Computed properties of La2MoN2O2 (P-6m2)

La2MoN2O2 was derived from Y2MoN2O2 (P-6m2; itself a randomly generated crystal) by replacing Y by La.

Method
VASP relaxed the cell in PBEsol, with PBE PAW potentials (N, O, Mo_sv, La), a 520 eV cutoff, Gaussian smearing of 0.1 eV. That geometry also served for RPBE (Quantum ESPRESSO). A copy was also relaxed with the machine-learned potential PET-OMat-S.

Computing times, on virtual CPUs of a shared server
Method | k-points | One run
PBEsol (VASP) | 12×12×4 | not given
RPBE (Quantum ESPRESSO) | 12×12×4 | 3.9 min on 6 CPUs
PET-OMat-S | n/a | under 1 s on 1 CPU
One run is the wall time to compute the 7-atom cell from scratch, at fixed geometry with those k-points, plus any analysis of its bands, orbitals and charges, which differs between methods.

A machine-learned potential finds that this structure, once disturbed, distorts and gains at least 90 meV per atom. The density of states is a broadened average over interpolated bands, and can be 20% or more from the value at the Fermi level itself. The spins were started parallel, and another order may lie lower.

Structure
The crystal is hexagonal (P-6m2). Its primitive cell in POSCAR format:
La2MoN2O2
1.0
3.4805 0 0
-1.7402 3.0142 0
0 0 9.8783
N O La Mo
2 2 2 1
Direct
0 0 0
0.6667 0.3333 0.5
0 0 0.2903
0 0 0.7097
0.3333 0.6667 0.8353
0.3333 0.6667 0.1647
0 0 0.5

Stability
At 0 K, PET-OMat-S finds it unstable, with imaginary vibration in a supercell of 28 atoms (down to 674i cm⁻¹).

Properties
Formation energy (eV/atom): PBEsol gives −1.752
Spin moment per atom (μB): PBEsol gives 0.14, RPBE gives 0.16
Volume per atom (Å³): PBEsol gives 14.80, PET-OMat-S gives 15.74
Density of states at E_F (states/eV per atom): PBEsol gives 0.29, RPBE gives 0.21

It has no band gap in PBEsol, and the states at the Fermi level are mainly Mo d. PBEsol in the program GPAW has no result, as it didn't converge within the allowed steps.